Relaxed point defects in NaCd3O4 (Cmmm)

Each is one defect in a periodic cell, named by the atoms that it adds and removes. Nearby atoms may have rearranged, and its site needn't be the most stable one. Unless it was free, the lattice is the bulk crystal's, which may come from another functional.

One O vacancy (Cd24Na8O31, net moment 4.8 μB), relaxed in r2SCAN:
63
Lattice="-6.5783 0 6.5752 -6.5783 0 -6.5752 0 -9.4125 0" pbc="T T T"
O -6.539 -7.086 -6.533
O -6.539 -2.326 -6.533
O -8.124 -4.706 -4.931
O -5.027 -4.706 -4.931
O -9.865 -7.07 -3.277
O -6.539 -7.086 -3.329
O -3.328 -7.127 -3.324
Cd -6.594 -4.706 -3.282
Na -3.284 -4.706 -3.272
O -9.865 -2.343 -3.277
O -6.539 -2.326 -3.329
O -3.328 -2.285 -3.324
Cd -9.873 0 -3.279
Na -6.652 0 -3.207
Cd -3.242 0 -3.24
Cd -8.217 -7.061 -1.654
O -5.038 -4.706 -1.657
Cd -8.217 -2.351 -1.654
O -8.295 0 -1.688
O -4.857 0 -1.697
Cd -4.943 -7.068 -1.643
Cd -1.638 -7.061 -1.633
O -8.14 -4.706 -1.639
Cd -1.638 -2.351 -1.633
Cd -4.943 -2.345 -1.643
O -11.435 0 -1.591
O -1.717 0 -1.6
O -9.906 -7.127 0.036
O -6.593 -7.056 -0.007
O -3.287 -7.07 -0.011
Na -9.862 -4.706 -0.016
Cd -6.585 -4.706 0.001
Na -3.298 -4.706 0.001
Cd -0.016 -4.706 -0.006
O -6.593 -2.356 -0.007
O -9.906 -2.285 0.036
O -3.287 -2.343 -0.011
Cd -9.821 0 -0.047
Na -6.578 0 0.002
Cd -3.295 0 -0.009
Cd -8.221 -7.063 1.644
Cd -4.936 -7.058 1.644
Cd -1.645 -7.073 1.644
Cd -11.5 -6.929 1.644
O -8.147 -4.706 1.644
O -5.038 -4.706 1.644
Cd -11.5 -2.484 1.644
Cd -4.936 -2.355 1.644
Cd -8.221 -2.35 1.644
Cd -1.645 -2.339 1.644
O -8.397 0 1.644
O -4.827 0 1.644
O -1.705 0 1.644
O -6.593 -7.056 3.295
Cd -6.585 -4.706 3.287
Na -3.298 -4.706 3.286
O -6.593 -2.356 3.295
Na -6.578 0 3.286
Cd -4.943 -7.068 4.931
O -8.14 -4.706 4.926
O -5.038 -4.706 4.945
Cd -4.943 -2.345 4.931
Na -6.652 0 6.495
